Relaxed structures from a DFT study of a Ga dangling bond (backed by three N) near the interface of Si3N4 on the polar faces of GaN

They can include metastable forms and reference structures, such as a clean host or a free molecule. Learned potentials proposed many of the starting structures, and made any amorphous part.

A reaction's end (FGa75H22N146Si50), relaxed in r2SCAN:
294
Lattice="11.4786 0 0 -0.4415 11.4701 0 -0.2932 -0.2245 23.9293" pbc="T T T"
H 7.227 10.302 0.023
N 10.158 1.23 0.446
N 0.033 6.627 0.543
N 9.181 4.402 0.686
N 1.683 0.431 0.834
N 6.989 1.964 0.792
N 3.837 2.713 0.838
N 0.761 3.564 0.836
N 6.13 4.979 0.764
N 2.164 8.855 0.83
N 10.535 9.634 0.781
N 4.3 11.089 0.782
N 3.055 5.775 0.858
N 8.3 7.354 0.925
N 5.261 8.077 0.891
N 7.411 10.403 1.01
Ga 8.731 2.499 1.255
Ga 10.131 7.838 1.346
Ga 9.227 10.969 1.316
Ga 0.401 1.677 1.361
Ga 5.689 3.17 1.411
Ga 10.948 4.872 1.42
Ga 4.748 6.26 1.414
Ga 1.783 7.027 1.367
Ga 0.838 10.182 1.385
Ga 6.525 0.275 1.451
Ga 3.367 0.9 1.455
Ga 2.582 4.086 1.465
Ga 7.843 5.559 1.461
Ga 3.913 9.336 1.493
Ga 6.994 8.613 1.559
N 0.35 1.741 3.334
N 8.788 2.505 3.268
N 10.961 4.831 3.337
N 1.688 7.087 3.349
N 10.1 7.844 3.306
N 9.212 10.937 3.293
N 6.525 0.198 3.4
N 3.467 0.948 3.403
N 5.647 3.26 3.368
N 2.565 4.002 3.404
N 7.868 5.549 3.379
N 4.808 6.317 3.383
N 3.904 9.364 3.409
N 0.809 10.122 3.357
N 6.995 8.612 3.461
Ga 1.675 0.449 3.988
Ga 10.083 1.237 3.988
Ga 7.004 1.996 3.963
Ga 3.894 2.735 4.03
Ga 0.798 3.51 3.997
Ga 9.205 4.268 3.983
Ga 6.095 5.03 4.022
Ga 3.019 5.805 3.987
Ga -0.057 6.601 4.016
Ga 8.345 7.335 4.015
Ga 2.117 8.86 4.02
Ga 10.523 9.645 3.97
Ga 7.447 10.428 4.007
Ga 5.221 8.083 4.059
Ga 4.336 11.158 4.057
N 10.08 1.225 5.948
N 6.995 1.988 5.93
N 0.801 3.512 5.948
N 9.207 4.276 5.931
N 3.014 5.803 5.948
N 10.516 9.644 5.925
N 1.677 0.456 5.957
N 3.892 2.745 5.978
N 6.105 5.035 5.961
N -0.074 6.581 5.961
N 8.334 7.345 5.953
N 5.215 8.097 5.992
N 2.125 8.872 5.966
N 7.44 10.416 5.956
N 4.331 11.161 5.998
Ga 6.546 0.211 6.605
Ga 3.436 0.968 6.623
Ga 0.367 1.734 6.615
Ga 8.75 2.494 6.585
Ga 5.664 3.246 6.595
Ga 2.566 4.023 6.607
Ga 10.972 4.787 6.594
Ga 7.875 5.554 6.563
Ga 4.773 6.301 6.605
Ga 1.705 7.083 6.596
Ga 10.093 7.875 6.598
Ga 6.994 8.624 6.575
Ga 3.885 9.375 6.617
Ga 0.797 10.144 6.608
Ga 9.205 10.911 6.601
N 8.74 2.501 8.533
N 5.657 3.242 8.543
N 10.985 4.787 8.545
N 7.871 5.569 8.497
N 4.775 6.294 8.55
N 1.71 7.084 8.536
N 10.098 7.899 8.545
N 6.985 8.627 8.515
N 6.527 0.199 8.567
N 3.428 0.975 8.577
N 0.37 1.731 8.579
N 2.563 4.018 8.565
N 3.882 9.368 8.559
N 0.801 10.133 8.57
N 9.202 10.909 8.555
Ga 9.194 4.303 9.127
Ga -0.062 6.598 9.139
Ga 8.323 7.356 9.121
Ga 5.224 8.089 9.146
Ga 1.675 0.432 9.246
Ga 10.07 1.23 9.183
Ga 6.978 1.983 9.201
Ga 3.892 2.761 9.222
Ga 6.119 5.024 9.158
Ga 3.004 5.795 9.214
Ga 2.124 8.855 9.218
Ga 7.431 10.4 9.178
Ga 4.294 11.155 9.194
Ga 0.822 3.505 9.26
Ga 10.529 9.676 9.268
N 8.336 7.383 11.036
N 10.042 1.246 11.107
N 9.187 4.348 11.05
N 6.136 5.003 11.1
N -0.064 6.633 11.059
N 5.237 8.067 11.082
N 7.419 10.397 11.135
N 4.231 11.128 11.148
N 1.67 0.386 11.199
N 6.98 1.963 11.169
N 3.908 2.779 11.176
N 2.999 5.788 11.158
N 2.141 8.822 11.177
N 0.812 3.51 11.262
N 10.531 9.734 11.3
Ga 10.955 4.862 11.646
Ga 6.464 0.149 11.72
Ga 8.769 2.566 11.687
Ga 7.861 5.631 11.714
Ga 4.79 6.264 11.708
Ga 10.084 7.893 11.728
Ga 6.996 8.601 11.705
Ga 3.401 1.029 11.818
Ga 5.677 3.244 11.808
Ga 1.677 7.039 11.817
Ga 3.922 9.3 11.758
Ga 9.113 11.012 11.845
Ga 0.348 1.679 11.888
Ga 2.595 4.025 11.982
Ga 0.903 10.089 11.954
F 2.233 1.901 13.197
H -0.093 1.359 13.379
N 8.958 2.962 13.541
N 5.695 11.315 13.535
H 4.225 1.222 13.567
N 10.802 5.211 13.586
N 8.096 5.793 13.629
N 5.048 6.147 13.597
N 10.012 7.835 13.634
N 7.008 8.312 13.603
N 1.409 7.137 13.743
N 5.621 3.23 13.843
N 2.976 4.39 13.833
N 4.064 8.699 13.752
N 9.034 -0.012 13.92
H 0.003 4.556 13.993
N 1.574 9.818 13.956
H 6.585 3.469 14.093
Si 9.156 4.581 14.073
Si 8.415 7.432 14.149
H 4.273 9.645 14.112
Si 5.515 7.644 14.193
Si 4.597 4.692 14.348
Si -0.208 6.844 14.265
Si 5.506 1.239 14.449
H 0.38 2.722 14.38
H 9.345 10.969 14.438
Si 2.404 8.334 14.478
H 1.614 1.269 14.578
Si 6.974 11.138 14.615
Si 8.797 1.71 14.675
N 0.561 3.373 15.146
N 7.214 1.35 15.203
Si 2.197 3.906 15.253
Si 0.892 10.53 15.268
N 1.554 0.787 15.49
N 9.21 4.337 15.742
N 10.689 10.63 15.713
N 3.368 2.701 15.842
N 4.671 0.385 15.927
N 10.057 1.836 15.907
N 5.706 7.65 15.91
N 8.488 7.854 15.865
N -0.37 6.789 16.02
N 6.63 10.165 15.958
N 4.718 4.827 16.092
Si 10.61 3.458 16.163
N 2.807 8.056 16.18
Si -0.198 0.784 16.32
Si 3.118 1.138 16.335
H 9.059 5.13 16.351
N 1.957 5.233 16.411
Si 7.057 8.575 16.456
Si 9.823 7.58 16.903
Si 4.388 7.912 16.908
N 1.335 10.093 16.917
Si 5.302 10.837 16.933
H 6.398 2.006 17.02
Si 4.554 3.328 16.959
Si 3.457 5.375 17.206
Si 0.509 5.74 17.156
Si -0.326 10.197 17.342
N 11.074 4.193 17.61
Si 2.543 9.17 17.612
N 4.279 9.55 17.562
N 5.699 2.328 17.698
H 6.819 6.043 17.84
N 2.59 1.327 17.937
N -0.148 0.321 18.015
N 10.342 8.906 17.958
N 9.408 6.432 18.094
N 4.066 6.683 18.105
N 6.878 0.109 18.186
N 3.513 3.977 18.19
N 7.109 8.749 18.17
H 2.129 0.565 18.406
N 0.613 6.731 18.595
H 8.741 2.125 18.653
Si 7.935 5.986 18.796
Si 2.679 2.722 18.936
Si 7.386 10.344 18.892
Si 10.062 3.875 19.05
Si 5.929 1.265 19.145
N 9.638 2.194 19.127
N 8.358 4.417 19.332
N 2.107 8.844 19.335
Si 10.575 6.499 19.38
Si 10.356 0.681 19.45
N 8.993 10.658 19.513
Si 6.512 8.111 19.731
Si 10.122 9.282 19.662
Si 4.284 6.266 19.828
N 4.984 -0.074 19.95
Si 1.613 7.255 19.943
N 1.301 3.015 19.96
N 3.812 2.29 20.125
N 10.931 4.961 20.076
N 5.433 4.892 20.166
N 2.573 5.847 20.273
N 7.507 6.845 20.257
N 9.907 7.758 20.327
N 4.902 7.911 20.279
N 6.648 9.742 20.327
N 6.403 2.468 20.36
Si 7.119 4.032 20.435
N 2.149 0.309 20.509
Si 1.128 4.641 20.614
N -0.018 9.881 20.61
Si 1.728 10.053 20.594
Si 3.785 0.731 20.799
Si 4.899 3.358 20.753
Si 4.79 9.729 20.807
N 10.995 0.929 21.144
Si 1.138 1.591 21.057
H -0.378 10.693 21.129
Si 8.701 7.359 21.48
H 0.174 8.221 21.527
N 0.714 7.357 21.564
N 3.146 9.868 21.68
Si 7.267 10.085 21.926
N 8.368 0.279 22.147
N 7.366 4.293 22.174
N 0.778 4.82 22.322
N 8.214 8.738 22.325
N 4.521 3.629 22.411
N 9.552 6.016 22.365
N 5.535 10.141 22.409
H 7.566 0.818 22.497
N 4.082 0.932 22.475
Si 9.804 1.254 22.514
N 1.68 2.295 22.537
N 10.123 3.027 22.522
H 5.499 6.113 22.561
Si -0.157 6.229 22.654
Si 8.97 4.388 22.84
Si 5.789 4.716 22.944
Si 3.433 2.4 23.048
Si 0.383 3.345 23.046
Si 4.056 10.821 22.965
H 1.929 8.627 23.737
H 10.169 9.393 23.689
H 7.95 7.284 23.844
H 5.005 7.906 23.801

A reaction's end (FGa75H22N146Si50), relaxed in r2SCAN:
294
Lattice="11.4786 0 0 -0.4415 11.4701 0 -0.2932 -0.2245 23.9293" pbc="T T T"
H 7.248 10.304 0.018
N 10.159 1.232 0.445
N 0.032 6.631 0.538
N 9.179 4.404 0.684
N 1.687 0.435 0.827
N 6.992 1.967 0.783
N 3.838 2.715 0.836
N 0.761 3.568 0.835
N 6.129 4.981 0.757
N 3.059 5.779 0.848
N 2.169 8.86 0.82
N 10.539 9.638 0.774
N 4.301 11.093 0.778
N 8.302 7.357 0.922
N 5.265 8.081 0.884
N 7.417 10.407 1.006
Ga 8.733 2.502 1.254
Ga 10.133 7.843 1.342
Ga 9.233 10.972 1.316
Ga 6.53 0.277 1.445
Ga 0.406 1.68 1.357
Ga 5.693 3.172 1.406
Ga 10.948 4.877 1.416
Ga 4.751 6.265 1.408
Ga 1.787 7.032 1.355
Ga 0.843 10.185 1.377
Ga 3.371 0.903 1.453
Ga 2.585 4.092 1.46
Ga 7.842 5.563 1.456
Ga 3.918 9.339 1.487
Ga 6.997 8.617 1.554
N 0.36 1.746 3.328
N 8.797 2.508 3.263
N 10.968 4.836 3.331
N 1.698 7.094 3.336
N 10.107 7.851 3.3
N 0.819 10.127 3.349
N 9.223 10.943 3.289
N 6.537 0.202 3.394
N 3.478 0.951 3.398
N 5.659 3.264 3.362
N 2.575 4.009 3.399
N 7.875 5.553 3.372
N 4.819 6.322 3.375
N 3.914 9.368 3.403
N 7.004 8.618 3.454
Ga 1.686 0.454 3.981
Ga 10.095 1.242 3.984
Ga 7.016 2 3.961
Ga 3.906 2.739 4.02
Ga 0.807 3.515 3.99
Ga 9.211 4.271 3.977
Ga 6.103 5.034 4.017
Ga 3.028 5.814 3.977
Ga -0.046 6.608 4.003
Ga 8.352 7.339 4.008
Ga 2.126 8.866 4.011
Ga 10.534 9.651 3.967
Ga 7.459 10.432 4.002
Ga 5.233 8.088 4.055
Ga 4.349 11.16 4.052
N 1.696 0.465 5.946
N 10.099 1.232 5.942
N 7.016 1.992 5.929
N 0.817 3.519 5.941
N 9.217 4.279 5.924
N 3.03 5.817 5.937
N -0.056 6.589 5.943
N 8.342 7.348 5.944
N 10.533 9.653 5.922
N 7.461 10.42 5.949
N 3.912 2.75 5.966
N 6.118 5.038 5.956
N 5.234 8.104 5.987
N 2.139 8.881 5.954
N 4.353 11.163 5.993
Ga 6.57 0.211 6.601
Ga 3.457 0.972 6.609
Ga 0.386 1.738 6.61
Ga 8.773 2.497 6.587
Ga 5.682 3.249 6.59
Ga 2.588 4.034 6.584
Ga 10.983 4.798 6.573
Ga 7.889 5.558 6.558
Ga 4.791 6.309 6.598
Ga 1.718 7.096 6.588
Ga 10.106 7.878 6.579
Ga 7.011 8.634 6.577
Ga 3.898 9.376 6.612
Ga 0.818 10.156 6.603
Ga 9.222 10.922 6.601
N 8.774 2.499 8.54
N 5.681 3.243 8.541
N 2.598 4.037 8.535
N 10.993 4.804 8.518
N 7.885 5.568 8.493
N 4.8 6.303 8.544
N 1.725 7.103 8.529
N 10.109 7.893 8.515
N 7.008 8.642 8.52
N 6.566 0.198 8.562
N 3.465 0.977 8.559
N 0.403 1.742 8.576
N 3.896 9.365 8.55
N 0.827 10.156 8.559
N 9.227 10.926 8.552
Ga 9.214 4.306 9.123
Ga -0.048 6.609 9.124
Ga 8.34 7.359 9.112
Ga 5.244 8.098 9.144
Ga 10.111 1.234 9.202
Ga 7.007 1.983 9.189
Ga 3.906 2.761 9.202
Ga 0.847 3.541 9.198
Ga 6.136 5.026 9.152
Ga 3.022 5.817 9.194
Ga 2.132 8.878 9.234
Ga 10.551 9.666 9.234
Ga 7.472 10.409 9.206
Ga 4.334 11.148 9.169
Ga 1.722 0.448 9.25
N 9.206 4.343 11.05
N -0.051 6.638 11.045
N 8.339 7.373 11.028
N 6.147 4.993 11.104
N 3.016 5.827 11.141
N 5.254 8.068 11.082
N 4.305 11.102 11.105
N 1.747 0.447 11.212
N 10.119 1.264 11.157
N 7.011 1.965 11.161
N 3.905 2.773 11.162
N 0.851 3.583 11.162
N 2.127 8.87 11.195
N 10.549 9.684 11.187
N 7.487 10.414 11.179
Ga 10.973 4.876 11.63
Ga 6.51 0.151 11.718
Ga 8.797 2.562 11.697
Ga 7.877 5.626 11.709
Ga 4.808 6.268 11.698
Ga 10.094 7.894 11.698
Ga 7.016 8.609 11.703
Ga 3.92 9.295 11.749
Ga 3.506 0.968 11.818
Ga 0.422 1.755 11.792
Ga 5.678 3.225 11.76
Ga 1.676 7.079 11.811
Ga 2.603 4.074 11.899
Ga 9.256 10.994 11.9
Ga 0.836 10.161 12.027
F -0.454 11.178 13.235
H 0.613 1.981 13.316
H 3.77 1.13 13.431
N 6.065 -0.021 13.544
N 8.942 2.949 13.558
N 10.792 5.201 13.578
N 8.089 5.784 13.629
N 5.009 6.091 13.6
N 10.008 7.83 13.614
N 6.987 8.28 13.598
N 1.415 7.098 13.747
N 2.922 4.261 13.798
N 4.069 8.658 13.755
N 5.548 3.131 13.853
N 8.954 0.012 13.965
H -0.006 4.557 13.994
N 1.603 9.763 13.996
H 6.515 3.375 14.097
Si 9.148 4.575 14.078
Si 8.413 7.428 14.142
H 4.265 9.598 14.132
Si 5.502 7.597 14.194
Si 4.533 4.64 14.338
Si -0.213 6.84 14.255
H 0.355 2.799 14.389
Si 5.544 1.318 14.545
Si 2.402 8.306 14.494
H 9.264 10.97 14.456
H 1.423 1.281 14.561
Si 6.912 11.173 14.627
Si 8.772 1.711 14.708
N 0.52 3.408 15.202
Si 0.794 10.513 15.206
N 7.188 1.383 15.279
Si 2.15 3.914 15.274
N 1.483 0.78 15.453
N 9.183 4.338 15.75
N 3.315 2.693 15.845
N 10.627 10.599 15.779
N 4.633 0.421 15.911
N 10.032 1.837 15.927
N 5.693 7.629 15.913
N 8.479 7.87 15.858
N 6.569 10.162 15.933
N -0.388 6.792 16.016
N 4.676 4.797 16.075
Si 10.576 3.463 16.196
N 2.795 8.031 16.198
Si 11.223 0.755 16.35
Si 3.044 1.124 16.313
H 9.024 5.136 16.351
N 1.944 5.25 16.41
Si 7.036 8.578 16.44
Si 9.811 7.592 16.905
Si 4.377 7.907 16.915
N 1.328 10.122 16.891
Si 5.269 10.844 16.929
H 6.389 2.034 17.045
Si 4.507 3.31 16.966
Si 3.441 5.377 17.208
Si 0.487 5.746 17.157
Si -0.313 10.193 17.375
N 4.254 9.559 17.546
N 11.049 4.203 17.632
Si 2.517 9.178 17.588
N 5.665 2.332 17.707
H 6.808 6.041 17.835
N 2.55 1.324 17.925
N -0.155 0.323 18.046
N 10.352 8.898 17.982
N 9.392 6.442 18.095
N 4.076 6.671 18.107
N 6.853 0.111 18.176
N 3.475 3.976 18.189
N 7.09 8.758 18.156
H 2.106 0.561 18.409
N 0.601 6.728 18.597
H 8.705 2.134 18.718
Si 7.922 5.987 18.794
Si 2.65 2.716 18.935
Si 7.368 10.349 18.886
Si 5.902 1.263 19.147
N 9.625 2.197 19.146
Si 10.047 3.879 19.069
N 8.344 4.42 19.335
N 2.088 8.85 19.322
Si 10.56 6.505 19.382
Si 10.34 0.681 19.467
N 8.974 10.659 19.518
Si 6.498 8.116 19.722
Si 10.105 9.282 19.674
Si 4.275 6.264 19.831
N 4.965 -0.078 19.945
Si 1.602 7.259 19.938
N 1.283 3.016 19.966
N 3.802 2.283 20.109
N 10.916 4.97 20.088
N 5.421 4.888 20.162
N 2.563 5.85 20.271
N 7.49 6.85 20.251
N 9.892 7.757 20.337
N 4.889 7.914 20.274
N 6.632 9.745 20.32
N 6.391 2.464 20.357
Si 7.104 4.031 20.436
N 2.133 0.309 20.507
Si 1.116 4.646 20.616
N -0.033 9.881 20.619
Si 1.713 10.053 20.589
Si 4.885 3.354 20.747
Si 3.769 0.727 20.797
Si 4.775 9.727 20.805
Si 1.124 1.589 21.063
H -0.389 10.69 21.143
N 10.983 0.923 21.157
Si 8.683 7.359 21.481
H 0.166 8.224 21.526
N 0.705 7.359 21.56
N 3.131 9.869 21.676
Si 7.252 10.088 21.921
N 8.357 0.281 22.151
N 7.357 4.292 22.171
N 0.771 4.824 22.323
N 8.195 8.739 22.322
N 4.51 3.627 22.405
N 9.54 6.018 22.368
N 5.522 10.142 22.403
H 7.557 0.817 22.509
N 4.072 0.933 22.47
Si 9.795 1.255 22.52
N 1.673 2.296 22.538
N 10.116 3.029 22.521
H 5.487 6.111 22.554
Si -0.166 6.232 22.651
Si 8.963 4.389 22.839
Si 5.78 4.715 22.939
Si 3.425 2.4 23.047
Si 0.377 3.348 23.045
Si 4.046 10.823 22.962
H 1.936 8.634 23.727
H 10.174 9.399 23.682
H 7.952 7.287 23.841
H 5.01 7.911 23.794

A reaction's end (FGa75H22N146Si50), relaxed in r2SCAN:
294
Lattice="11.4786 0 0 -0.4415 11.4701 0 -0.2932 -0.2245 23.9293" pbc="T T T"
H 7.247 10.306 0.02
N 10.159 1.233 0.445
N 0.032 6.63 0.543
N 9.182 4.405 0.686
N 1.686 0.435 0.841
N 6.993 1.968 0.796
N 3.837 2.716 0.838
N 0.761 3.568 0.837
N 6.132 4.983 0.763
N 2.167 8.859 0.827
N 10.539 9.638 0.779
N 4.301 11.093 0.781
N 3.057 5.779 0.862
N 8.304 7.358 0.924
N 5.264 8.081 0.889
N 7.418 10.407 1.01
Ga 8.738 2.501 1.249
Ga 10.135 7.842 1.343
Ga 9.233 10.975 1.313
Ga 6.528 0.276 1.442
Ga 0.402 1.681 1.357
Ga 5.69 3.175 1.404
Ga 10.95 4.877 1.417
Ga 4.752 6.264 1.409
Ga 1.784 7.031 1.361
Ga 0.842 10.185 1.381
Ga 3.373 0.904 1.452
Ga 2.582 4.088 1.461
Ga 7.846 5.563 1.456
Ga 3.917 9.34 1.488
Ga 6.998 8.617 1.553
N 0.357 1.746 3.336
N 8.797 2.509 3.267
N 10.969 4.836 3.337
N 1.694 7.093 3.348
N 10.107 7.85 3.305
N 9.222 10.942 3.293
N 6.533 0.2 3.396
N 3.475 0.952 3.404
N 5.654 3.265 3.365
N 2.57 4.007 3.405
N 7.875 5.554 3.377
N 4.815 6.321 3.38
N 3.911 9.367 3.408
N 0.817 10.127 3.357
N 7.003 8.616 3.457
Ga 1.683 0.454 3.984
Ga 10.093 1.241 3.987
Ga 7.012 2 3.952
Ga 3.902 2.74 4.024
Ga 0.804 3.514 3.995
Ga 9.212 4.272 3.977
Ga 6.103 5.034 4.016
Ga 3.025 5.811 3.979
Ga -0.051 6.606 4.012
Ga 8.353 7.34 4.011
Ga 2.123 8.865 4.016
Ga 10.533 9.649 3.968
Ga 7.457 10.431 3.998
Ga 5.231 8.087 4.052
Ga 4.345 11.161 4.051
N 7.006 1.993 5.923
N 9.217 4.283 5.928
N 3.023 5.811 5.946
N 10.533 9.65 5.927
N 7.456 10.419 5.949
N 1.691 0.462 5.96
N 10.095 1.23 5.953
N 3.904 2.75 5.976
N 0.811 3.516 5.953
N 6.117 5.038 5.958
N -0.064 6.588 5.96
N 8.347 7.351 5.952
N 5.229 8.1 5.986
N 2.133 8.88 5.964
N 4.346 11.164 5.995
Ga 6.565 0.214 6.591
Ga 3.452 0.972 6.614
Ga 0.383 1.737 6.619
Ga 8.761 2.501 6.574
Ga 5.676 3.25 6.588
Ga 2.579 4.03 6.597
Ga 10.981 4.795 6.587
Ga 7.886 5.561 6.559
Ga 4.787 6.306 6.596
Ga 1.714 7.091 6.591
Ga 10.105 7.884 6.598
Ga 7.007 8.63 6.571
Ga 3.897 9.374 6.606
Ga 0.811 10.153 6.613
Ga 9.219 10.912 6.596
N 8.753 2.51 8.523
N 5.669 3.245 8.541
N 10.995 4.799 8.541
N 7.884 5.575 8.495
N 4.792 6.297 8.542
N 1.72 7.097 8.534
N 10.114 7.913 8.548
N 7.001 8.634 8.514
N 3.896 9.361 8.545
N 6.559 0.201 8.553
N 3.458 0.976 8.572
N 0.393 1.733 8.601
N 2.58 4.028 8.561
N 0.821 10.151 8.585
N 9.22 10.909 8.552
Ga 9.205 4.309 9.124
Ga -0.051 6.611 9.139
Ga 8.339 7.363 9.119
Ga 5.241 8.09 9.138
Ga 10.069 1.231 9.16
Ga 6.993 1.986 9.188
Ga 3.903 2.763 9.216
Ga 0.835 3.528 9.233
Ga 6.133 5.027 9.154
Ga 3.018 5.813 9.197
Ga 2.139 8.866 9.225
Ga 7.455 10.401 9.184
Ga 4.333 11.143 9.159
Ga 1.724 0.438 9.259
Ga 10.549 9.689 9.286
N 9.199 4.35 11.046
N 8.352 7.387 11.033
N 10.043 1.251 11.09
N 6.147 4.997 11.1
N 3.01 5.818 11.142
N -0.055 6.642 11.058
N 5.255 8.058 11.073
N 7.454 10.399 11.146
N 4.298 11.092 11.096
N 6.993 1.965 11.156
N 3.902 2.776 11.181
N 2.151 8.845 11.181
N 1.751 0.428 11.257
N 0.827 3.53 11.258
N 10.563 9.759 11.318
Ga 6.501 0.147 11.712
Ga 0.347 1.691 11.69
Ga 8.773 2.575 11.695
Ga 10.954 4.88 11.66
Ga 7.875 5.636 11.715
Ga 4.807 6.265 11.704
Ga 10.096 7.911 11.735
Ga 7.009 8.6 11.705
Ga 3.538 0.971 11.811
Ga 5.684 3.237 11.792
Ga 1.677 7.065 11.82
Ga 3.941 9.286 11.754
Ga 2.611 4.083 11.932
Ga 9.141 11.021 11.898
Ga 0.929 10.11 12.026
F -0.076 1.117 13.389
H 4.057 1.136 13.432
H 2.221 2.214 13.359
N 6.108 -0.088 13.528
N 8.95 2.951 13.546
N 10.794 5.204 13.589
N 8.085 5.781 13.628
N 5.026 6.115 13.595
N 9.999 7.826 13.631
N 6.989 8.289 13.593
H 1.889 1.642 13.706
N 1.399 7.139 13.739
N 4.06 8.686 13.743
N 5.582 3.16 13.847
N 2.95 4.328 13.808
N 9.008 -0.025 13.93
H -0.02 4.532 14.006
N 1.57 9.827 13.964
H 6.548 3.387 14.105
Si 9.146 4.572 14.081
H 4.27 9.626 14.117
Si 8.403 7.423 14.15
Si 5.5 7.619 14.195
Si -0.218 6.84 14.269
Si 4.564 4.664 14.352
Si 5.521 1.273 14.494
H 0.406 2.615 14.481
Si 2.387 8.342 14.484
H 9.325 10.967 14.465
Si 6.95 11.154 14.617
Si 8.815 1.7 14.697
N 0.534 3.378 15.142
N 7.217 1.359 15.226
Si 2.163 3.898 15.262
Si 0.874 10.585 15.264
N 1.51 0.781 15.556
N 9.194 4.329 15.747
N 10.652 10.625 15.693
N 3.354 2.715 15.831
N 4.634 0.42 15.893
N 10.06 1.825 15.93
N 5.693 7.639 15.907
N 8.467 7.853 15.859
N 6.585 10.162 15.935
N -0.39 6.784 16.018
N 4.703 4.82 16.084
Si 10.594 3.445 16.175
N 2.805 8.031 16.168
Si -0.134 0.789 16.286
Si 3.018 1.155 16.299
H 9.039 5.119 16.358
N 1.941 5.237 16.399
Si 7.037 8.579 16.447
Si 9.802 7.579 16.903
Si 4.373 7.914 16.902
N 1.275 9.998 16.901
Si 5.262 10.85 16.914
H 6.392 2.02 17.032
Si 4.53 3.322 16.963
Si 3.442 5.377 17.2
Si 0.491 5.739 17.156
Si -0.371 10.185 17.312
N 4.245 9.56 17.539
N 11.062 4.197 17.613
Si 2.507 9.152 17.607
N 5.682 2.333 17.702
H 6.805 6.037 17.84
N 2.6 1.334 17.946
N -0.152 0.305 18.014
N 10.295 8.904 17.953
N 9.393 6.425 18.091
N 4.057 6.683 18.1
N 6.853 0.106 18.171
N 3.494 3.981 18.188
N 7.086 8.752 18.159
H 2.024 0.606 18.34
H 8.75 2.123 18.633
N 0.601 6.734 18.592
Si 7.922 5.981 18.796
Si 2.667 2.72 18.941
Si 7.368 10.348 18.883
Si 5.915 1.262 19.142
N 9.634 2.192 19.132
Si 10.055 3.873 19.054
N 8.35 4.415 19.334
N 2.104 8.837 19.343
Si 10.355 0.673 19.427
Si 10.561 6.5 19.375
N 8.972 10.659 19.516
Si 6.498 8.113 19.724
Si 10.105 9.284 19.654
Si 4.273 6.266 19.824
Si 1.602 7.255 19.944
N 4.974 -0.07 19.953
N 1.286 3.016 19.962
N 3.795 2.3 20.139
N 10.921 4.965 20.078
N 5.424 4.893 20.167
N 2.561 5.846 20.272
N 7.495 6.849 20.252
N 9.897 7.758 20.326
N 4.89 7.912 20.274
N 6.633 9.744 20.32
N 6.392 2.465 20.36
Si 7.112 4.026 20.434
N 2.138 0.308 20.517
Si 1.118 4.642 20.612
N -0.032 9.878 20.607
Si 1.715 10.053 20.589
Si 3.772 0.735 20.798
Si 4.891 3.361 20.757
Si 4.777 9.729 20.805
N 10.985 0.927 21.142
Si 1.126 1.589 21.056
H -0.39 10.693 21.122
Si 8.69 7.362 21.474
H 0.165 8.225 21.525
N 0.704 7.359 21.566
N 3.136 9.867 21.681
Si 7.257 10.087 21.918
N 8.36 0.278 22.152
N 7.362 4.291 22.173
N 0.771 4.823 22.323
N 8.201 8.738 22.324
N 4.519 3.632 22.417
N 9.544 6.019 22.367
N 5.528 10.14 22.408
H 7.56 0.816 22.506
N 4.076 0.933 22.475
Si 9.801 1.253 22.5
N 1.673 2.296 22.539
N 10.118 3.028 22.522
H 5.498 6.117 22.562
Si -0.165 6.232 22.649
Si 8.967 4.389 22.837
Si 5.788 4.719 22.941
Si 3.427 2.402 23.045
Si 0.378 3.347 23.043
Si 4.049 10.822 22.96
H 1.933 8.632 23.734
H 10.175 9.398 23.687
H 7.956 7.289 23.843
H 5.01 7.912 23.799
